Relaxed structures: Pm-3m SrZrO3(100) on Fd-3m ZnFe2O4(100)

2 cells of SrZrO3(100) on 1 of ZnFe2O4(100), with [01-1] along [011]; the film is strained by +2.0% and +1.1% in the plane and −0.4% along its normal. The learned potential PET-MAD placed the film on the substrate, for up to three pairs of terminations. DFT then relaxed up to 6 Å on each side of the interface, with the rest of the substrate held and the rest of the film rigid, and the same atoms of each slab alone.

The interface (22 Fe, 74 O, 10 Sr, 11 Zn and 10 Zr atoms), relaxed in r2SCAN+rVV10:
127
Lattice="5.9471 0 0 0.0505 5.9469 0 0 0 57.6" pbc="T T F"
O 5.778 0.849 7.198
O 3 5.7 7.212
Fe 1.456 0.475 7.567
Zn 4.453 0.049 8.255
O 1.553 1.63 9.292
O 1.465 4.218 9.352
O 4.436 1.71 9.525
Fe 0.049 2.93 9.496
Fe 2.948 3.03 9.53
O 4.504 4.283 9.459
Zn 1.542 5.878 10.462
O 5.821 2.955 11.438
Fe 4.457 1.495 11.493
O 3.144 3.003 11.454
Fe 4.516 4.465 11.477
O 3.123 0.002 11.564
O 5.849 5.944 11.561
Zn 1.504 2.974 12.536
Fe 0 0 13.541
Fe 2.974 0 13.541
O 4.468 1.364 13.457
O 4.503 4.583 13.457
O 1.495 1.364 13.625
O 1.529 4.583 13.625
Zn 4.486 2.973 14.588
O 0.123 0.004 15.551
Fe 1.499 1.487 15.635
Fe 1.525 4.46 15.635
O 2.901 5.943 15.551
O 0.148 2.977 15.719
O 2.876 2.97 15.719
Zn 4.46 0 16.682
O 1.504 1.609 17.645
O 1.52 4.338 17.645
Fe 0.025 2.973 17.729
Fe 2.999 2.973 17.729
O 4.478 1.609 17.812
O 4.494 4.338 17.812
Zn 1.487 0 18.776
O 3.122 2.977 19.738
O 5.85 2.97 19.738
Fe 4.473 1.487 19.822
Fe 4.498 4.46 19.822
O 3.096 0.004 19.906
O 5.875 5.943 19.906
Zn 1.512 2.973 20.869
O 4.468 1.364 21.832
O 4.503 4.583 21.832
Fe 0 0 21.916
Fe 2.974 0 21.916
O 1.495 1.364 22
O 1.529 4.583 22
Zn 4.486 2.973 22.963
O 0.123 0.004 23.926
O 2.901 5.943 23.926
Fe 1.499 1.487 24.01
Fe 1.525 4.46 24.01
O 0.148 2.977 24.094
O 2.876 2.97 24.094
Zn 4.457 0.02 25.021
O 1.516 1.596 26.036
O 1.543 4.346 26.037
Fe 0.056 2.99 26.101
Fe 3.005 2.95 26.106
O 4.485 4.346 26.108
O 4.517 1.608 26.158
Zn 1.566 5.944 27.236
O 5.803 3.025 28.039
Fe 4.454 4.554 28.047
Fe 4.553 1.439 28.144
O 3.212 2.965 28.126
O 3.231 0.08 28.163
O 5.903 5.837 28.398
Zn 1.54 3.04 29.131
O 0.649 1.739 30.185
O 1.956 4.557 30.227
Fe 0.575 5.818 30.439
O 4.877 5.838 31.392
Zr 3.146 4.763 31.981
O 4.417 3.129 32.099
Zr 0.219 2.112 32.161
O 1.564 0.343 32.253
O 1.592 3.389 32.736
O 5.693 1.54 34.05
Sr 3.159 1.83 34.047
O 3.5 5.141 33.976
Sr 0.158 5.036 34.075
O 1.843 0.634 35.998
O 1.389 3.607 35.951
Zr 3.177 4.873 36.039
Zr 0.124 1.894 36.063
O 4.323 3.097 36.07
O 4.844 0.119 36.271
O 0.138 1.885 38.092
Sr 3.112 1.885 38.092
Sr 0.163 4.858 38.092
O 3.137 4.858 38.092
O 1.612 0.398 40.152
O 4.586 0.398 40.152
Zr 0.138 1.885 40.152
O 1.637 3.371 40.152
O 4.611 3.371 40.152
Zr 3.137 4.858 40.152
O 0.138 1.885 42.213
Sr 3.112 1.885 42.213
Sr 0.163 4.858 42.213
O 3.137 4.858 42.213
O 1.612 0.398 44.274
O 4.586 0.398 44.274
Zr 0.138 1.885 44.274
O 1.637 3.371 44.274
O 4.611 3.371 44.274
Zr 3.137 4.858 44.274
O 0.017 1.75 46.318
Sr 3.266 2.055 46.267
O 3.016 4.723 46.318
Sr 0.318 5.029 46.267
O 4.565 0.357 48.344
O 1.616 3.331 48.344
O 1.557 0.335 48.352
Zr 0.176 1.918 48.409
O 4.556 3.308 48.352
Zr 3.175 4.891 48.409
Sr 3.316 2.085 50.14
Sr 0.367 5.058 50.14
O 5.862 1.656 50.412
O 2.913 4.629 50.412

The slab of Fd-3m ZnFe2O4(100) alone (22 Fe, 44 O and 11 Zn atoms), relaxed in r2SCAN+rVV10:
77
Lattice="5.9471 0 0 0.0505 5.9469 0 0 0 38.4" pbc="T T F"
O 5.778 0.849 7.623
O 3 5.7 7.637
Fe 1.456 0.475 7.992
Zn 4.453 0.049 8.68
O 1.553 1.63 9.717
O 1.465 4.218 9.776
O 4.436 1.71 9.949
Fe 0.049 2.93 9.92
O 4.504 4.283 9.884
Fe 2.948 3.03 9.955
Zn 1.542 5.878 10.886
Fe 4.457 1.495 11.917
O 3.144 3.003 11.879
O 5.821 2.955 11.862
Fe 4.516 4.465 11.901
O 3.123 0.002 11.988
O 5.849 5.944 11.986
Zn 1.504 2.974 12.961
O 4.468 1.364 13.882
O 4.503 4.583 13.882
Fe 0 0 13.966
Fe 2.974 0 13.966
O 1.495 1.364 14.05
O 1.529 4.583 14.05
Zn 4.486 2.973 15.013
O 0.123 0.004 15.976
O 2.901 5.943 15.976
Fe 1.499 1.487 16.059
O 0.148 2.977 16.143
O 2.876 2.97 16.143
Fe 1.525 4.46 16.059
Zn 4.46 0 17.106
O 1.504 1.609 18.069
O 1.52 4.338 18.069
O 4.478 1.609 18.237
Fe 0.025 2.973 18.153
Fe 2.999 2.973 18.153
O 4.494 4.338 18.237
Zn 1.487 0 19.2
Fe 4.473 1.487 20.247
O 3.122 2.977 20.163
O 5.85 2.97 20.163
Fe 4.498 4.46 20.247
O 3.096 0.004 20.331
O 5.875 5.943 20.331
Zn 1.512 2.973 21.294
Fe 0 0 22.34
Fe 2.974 0 22.34
O 4.468 1.364 22.257
O 4.503 4.583 22.257
O 1.495 1.364 22.424
O 1.529 4.583 22.424
Zn 4.486 2.973 23.387
O 0.123 0.004 24.35
Fe 1.499 1.487 24.434
Fe 1.525 4.46 24.434
O 2.901 5.943 24.35
O 0.148 2.977 24.518
O 2.876 2.97 24.518
Zn 4.46 0.006 25.44
O 1.5 4.319 26.446
O 1.502 1.626 26.455
O 4.478 1.592 26.602
Fe 3.001 2.967 26.578
Fe 5.963 2.971 26.56
O 4.482 4.366 26.609
Zn 1.512 5.939 27.437
Fe 4.457 1.485 28.574
O 3.144 3.022 28.615
O 5.786 2.984 28.582
Fe 4.485 4.553 28.557
O 3.049 0.011 28.772
O 5.892 5.927 28.76
Zn 1.494 3.016 29.81
Fe 1.476 0.064 30.078
O 1.339 1.535 30.938
O 1.514 4.521 30.911

The strained slab of Pm-3m SrZrO3(100) alone (30 O, 10 Sr and 10 Zr atoms), relaxed in r2SCAN+rVV10:
50
Lattice="5.9471 0 0 0.0505 5.9469 0 0 0 32" pbc="T T F"
O 1.619 0.366 6.708
O 4.595 0.399 6.999
Zr 0.177 1.851 6.962
O 1.68 3.34 7.018
Zr 3.136 4.87 6.96
O 4.652 3.371 7.139
Sr 3.094 1.846 8.752
Sr 0.209 4.877 8.755
O 0.376 1.65 8.886
O 2.962 5.069 8.887
O 4.347 3.076 10.812
O 4.901 0.088 10.939
Zr 0.176 1.867 10.946
O 1.366 3.651 10.926
Zr 3.155 4.865 10.947
O 1.95 0.699 11.065
O 0.159 1.872 12.971
Sr 3.133 1.872 12.971
Sr 0.184 4.846 12.971
O 3.158 4.846 12.971
O 1.633 0.385 15.032
O 4.607 0.385 15.032
Zr 0.159 1.872 15.032
O 1.659 3.359 15.032
O 4.632 3.359 15.032
Zr 3.158 4.846 15.032
O 0.159 1.872 17.093
Sr 3.133 1.872 17.093
Sr 0.184 4.846 17.093
O 3.158 4.846 17.093
O 1.633 0.385 19.154
O 4.607 0.385 19.154
Zr 0.159 1.872 19.154
O 1.659 3.359 19.154
O 4.632 3.359 19.154
Zr 3.158 4.846 19.154
Sr 3.287 2.043 21.147
Sr 0.339 5.016 21.147
O 0.038 1.738 21.198
O 3.037 4.711 21.198
O 1.578 0.323 23.232
O 4.586 0.345 23.224
O 1.638 3.318 23.224
O 4.577 3.296 23.232
Zr 0.197 1.906 23.289
Zr 3.196 4.879 23.289
Sr 3.337 2.072 25.02
Sr 0.389 5.046 25.02
O 5.883 1.643 25.292
O 2.935 4.617 25.292

The interface (22 Fe, 74 O, 10 Sr, 11 Zn and 10 Zr atoms), relaxed in r2SCAN+rVV10:
127
Lattice="5.9471 0 0 0.0505 5.9469 0 0 0 56" pbc="T T F"
O 5.778 0.849 6.559
O 3 5.7 6.573
Fe 1.456 0.475 6.928
Zn 4.453 0.049 7.616
O 1.553 1.63 8.652
O 1.465 4.218 8.712
O 4.504 4.283 8.819
O 4.436 1.71 8.885
Fe 0.049 2.93 8.856
Fe 2.948 3.03 8.89
Zn 1.542 5.878 9.822
O 3.144 3.003 10.815
O 5.821 2.955 10.798
Fe 4.516 4.465 10.837
O 3.123 0.002 10.924
Fe 4.457 1.495 10.853
O 5.849 5.944 10.921
Zn 1.504 2.974 11.897
O 4.468 1.364 12.818
O 4.503 4.583 12.818
Fe 0 0 12.902
Fe 2.974 0 12.902
O 1.495 1.364 12.985
O 1.529 4.583 12.985
Zn 4.486 2.973 13.948
O 0.123 0.004 14.911
O 2.901 5.943 14.911
Fe 1.499 1.487 14.995
Fe 1.525 4.46 14.995
O 0.148 2.977 15.079
O 2.876 2.97 15.079
Zn 4.46 0 16.042
O 1.504 1.609 17.005
O 1.52 4.338 17.005
Fe 0.025 2.973 17.089
Fe 2.999 2.973 17.089
O 4.478 1.609 17.173
O 4.494 4.338 17.173
Zn 1.487 0 18.136
O 3.122 2.977 19.099
O 5.85 2.97 19.099
Fe 4.473 1.487 19.183
Fe 4.498 4.46 19.183
O 3.096 0.004 19.267
O 5.875 5.943 19.267
Zn 1.512 2.973 20.23
O 4.468 1.364 21.192
O 4.503 4.583 21.192
Fe 0 0 21.276
Fe 2.974 0 21.276
O 1.495 1.364 21.36
O 1.529 4.583 21.36
Zn 4.486 2.973 22.323
O 0.123 0.004 23.286
O 2.901 5.943 23.286
Fe 1.499 1.487 23.37
Fe 1.525 4.46 23.37
O 0.148 2.977 23.454
O 2.876 2.97 23.454
Zn 4.514 5.945 24.367
O 1.52 1.598 25.406
Fe 2.998 2.99 25.433
O 1.532 4.356 25.408
O 4.494 1.607 25.483
Fe 0.07 2.977 25.499
O 4.513 4.338 25.487
Zn 1.555 0.003 26.586
Fe 4.444 1.467 27.412
Fe 4.475 4.524 27.433
O 3.187 2.989 27.451
O 5.803 2.96 27.492
O 3.217 0.036 27.628
O 5.869 5.918 27.664
Zn 1.623 2.936 28.593
Fe 0.422 5.87 29.527
O 1.254 1.477 29.736
O 1.563 4.482 29.68
O 5.447 5.671 31.084
Sr 2.978 0.167 31.223
O 3.655 2.619 31.206
Sr 0.118 3.059 31.355
O 1.79 4.549 32.895
O 1.356 1.544 32.956
Zr 3.14 2.896 33.095
Zr 0.07 5.862 33.207
O 4.843 4.096 33.448
O 4.298 1.081 33.477
O 2.828 2.943 35.192
Sr 3.021 5.735 35.236
O 0.424 5.853 35.187
Sr 0.23 2.814 35.262
O 1.592 1.364 37.243
O 4.566 1.364 37.243
Zr 3.092 2.85 37.243
O 1.618 4.337 37.243
O 4.591 4.337 37.243
Zr 0.143 5.824 37.243
Sr 0.118 2.85 39.303
O 3.092 2.85 39.303
O 0.143 5.824 39.303
Sr 3.117 5.824 39.303
O 1.592 1.364 41.364
O 4.566 1.364 41.364
Zr 3.092 2.85 41.364
O 1.618 4.337 41.364
O 4.591 4.337 41.364
Zr 0.143 5.824 41.364
Sr 0.118 2.85 43.425
O 3.092 2.85 43.425
O 0.143 5.824 43.425
Sr 3.117 5.824 43.425
O 1.595 1.361 45.454
O 4.567 1.364 45.462
Zr 3.088 2.849 45.452
O 1.619 4.337 45.462
O 4.594 4.334 45.454
Zr 0.139 5.822 45.452
O 3.099 2.846 47.537
O 0.151 5.82 47.537
Sr 0.111 2.851 47.678
Sr 3.11 5.824 47.678
O 1.594 1.358 49.437
O 4.593 4.331 49.437
O 4.567 1.359 49.473
Zr 3.089 2.848 49.471
O 1.619 4.333 49.473
Zr 0.141 5.821 49.471

The strained slab of Pm-3m SrZrO3(100) alone (30 O, 10 Sr and 10 Zr atoms), relaxed in r2SCAN+rVV10:
50
Lattice="5.9471 0 0 0.0505 5.9469 0 0 0 32" pbc="T T F"
O 3.511 2.64 6.841
O 5.666 5.624 6.844
Sr 3.21 0.146 7.045
Sr 5.929 3.131 7.039
O 1.312 1.651 8.641
O 1.888 4.62 8.615
Zr 3.11 2.919 8.808
Zr 0.131 5.904 8.809
O 4.264 1.064 9.092
O 4.864 4.046 9.073
O 2.838 2.917 10.877
O 0.396 5.811 10.875
Sr 0.215 2.87 10.959
Sr 3.031 5.776 10.954
O 1.593 1.367 12.929
O 4.566 1.367 12.929
Zr 3.092 2.854 12.929
O 1.618 4.341 12.929
O 4.591 4.341 12.929
Zr 0.144 5.828 12.929
Sr 0.118 2.854 14.989
O 3.092 2.854 14.989
O 0.144 5.828 14.989
Sr 3.117 5.828 14.989
O 1.593 1.367 17.05
O 4.566 1.367 17.05
Zr 3.092 2.854 17.05
O 1.618 4.341 17.05
O 4.591 4.341 17.05
Zr 0.144 5.828 17.05
Sr 0.118 2.854 19.111
O 3.092 2.854 19.111
O 0.144 5.828 19.111
Sr 3.117 5.828 19.111
O 1.595 1.364 21.14
O 4.567 1.367 21.148
Zr 3.088 2.853 21.138
O 1.619 4.341 21.148
O 4.594 4.338 21.14
Zr 0.14 5.826 21.138
O 3.099 2.85 23.223
O 0.151 5.823 23.223
Sr 0.111 2.855 23.364
Sr 3.11 5.828 23.364
O 1.595 1.361 25.123
O 4.593 4.335 25.123
O 4.567 1.363 25.159
Zr 3.09 2.851 25.157
O 1.619 4.336 25.159
Zr 0.141 5.825 25.157

The interface (22 Fe, 74 O, 10 Sr, 11 Zn and 10 Zr atoms), relaxed in r2SCAN+rVV10:
127
Lattice="5.9471 0 0 0.0505 5.9469 0 0 0 57.6" pbc="T T F"
O 2.833 0.413 6.971
Fe 1.44 1.313 7.441
O 0.044 2.355 7.353
Zn 3.919 0.043 8.436
Fe 5.912 2.979 9.151
O 1.471 4.22 9.28
O 4.395 4.32 9.344
O 1.556 1.571 9.37
O 4.347 1.673 9.47
Fe 2.866 3.001 9.569
Zn 1.523 5.821 10.406
O 5.792 2.979 11.263
Fe 4.482 1.505 11.421
O 3.14 3.012 11.44
Fe 4.521 4.459 11.416
O 3.18 5.935 11.499
O 5.84 5.939 11.494
Zn 1.432 2.974 12.435
O 4.468 1.364 13.384
O 4.503 4.583 13.384
Fe 0 0 13.468
Fe 2.974 0 13.468
O 1.495 1.364 13.552
O 1.529 4.583 13.552
Zn 4.486 2.973 14.515
O 0.123 0.004 15.478
O 2.901 5.943 15.478
Fe 1.499 1.487 15.562
O 0.148 2.977 15.646
O 2.876 2.97 15.646
Fe 1.525 4.46 15.562
Zn 4.46 0 16.609
O 1.504 1.609 17.572
O 1.52 4.338 17.572
O 4.478 1.609 17.739
Fe 0.025 2.973 17.656
Fe 2.999 2.973 17.656
O 4.494 4.338 17.739
Zn 1.487 0 18.702
Fe 4.473 1.487 19.749
O 3.122 2.977 19.665
O 5.85 2.97 19.665
Fe 4.498 4.46 19.749
O 3.096 0.004 19.833
O 5.875 5.943 19.833
Zn 1.512 2.973 20.796
Fe 0 0 21.843
Fe 2.974 0 21.843
O 4.468 1.364 21.759
O 4.503 4.583 21.759
O 1.495 1.364 21.927
O 1.529 4.583 21.927
Zn 4.486 2.973 22.89
O 0.123 0.004 23.853
Fe 1.499 1.487 23.937
Fe 1.525 4.46 23.937
O 2.901 5.943 23.853
O 0.148 2.977 24.02
O 2.876 2.97 24.02
Zn 4.457 0.069 24.964
O 1.513 1.614 25.951
Fe 5.966 2.941 26.027
Fe 3.025 2.952 26.015
O 1.526 4.33 25.963
O 4.488 4.373 26.028
O 4.479 1.643 26.124
Zn 1.52 0.018 27.083
Fe 4.459 4.612 27.936
O 5.771 3.043 27.998
O 3.181 0.054 28.084
O 3.14 3.065 28.076
Fe 4.386 1.519 28.314
O 5.936 5.925 28.273
Zn 1.451 3.424 28.876
O 4.825 1.418 30.141
Fe 0.152 0.08 30.159
O 1.442 4.706 30.201
O 0.216 0.197 31.919
Zr 4.591 1.723 32.295
Zr 1.785 4.565 32.317
O 3.168 0.116 32.482
O 0.158 3.141 32.49
O 3.136 3.092 32.655
O 4.942 1.315 34.238
Sr 1.593 1.578 34.213
Sr 4.746 4.69 34.224
O 1.357 4.94 34.249
O 3.408 3.383 36.116
O 2.862 0.431 36.276
Zr 4.638 1.621 36.274
O 0.449 2.865 36.269
Zr 1.663 4.627 36.278
O 5.856 5.812 36.47
Sr 1.657 1.647 38.313
O 4.63 1.647 38.313
O 1.682 4.62 38.313
Sr 4.655 4.62 38.313
O 0.157 0.16 40.374
O 3.131 0.16 40.374
Zr 4.63 1.647 40.374
O 0.182 3.133 40.374
O 3.156 3.133 40.374
Zr 1.682 4.62 40.374
Sr 1.657 1.647 42.435
O 4.63 1.647 42.435
O 1.682 4.62 42.435
Sr 4.655 4.62 42.435
O 0.157 0.16 44.496
O 3.131 0.16 44.496
Zr 4.63 1.647 44.496
O 0.182 3.133 44.496
O 3.156 3.133 44.496
Zr 1.682 4.62 44.496
O 4.509 1.512 46.54
Sr 1.811 1.817 46.489
O 1.561 4.486 46.54
Sr 4.81 4.791 46.489
O 0.102 0.097 48.574
O 3.11 0.12 48.566
Zr 4.668 1.68 48.631
O 0.161 3.093 48.566
O 3.101 3.071 48.574
Zr 1.719 4.654 48.631
Sr 1.861 1.847 50.362
Sr 4.859 4.82 50.362
O 4.407 1.418 50.634
O 1.458 4.391 50.634
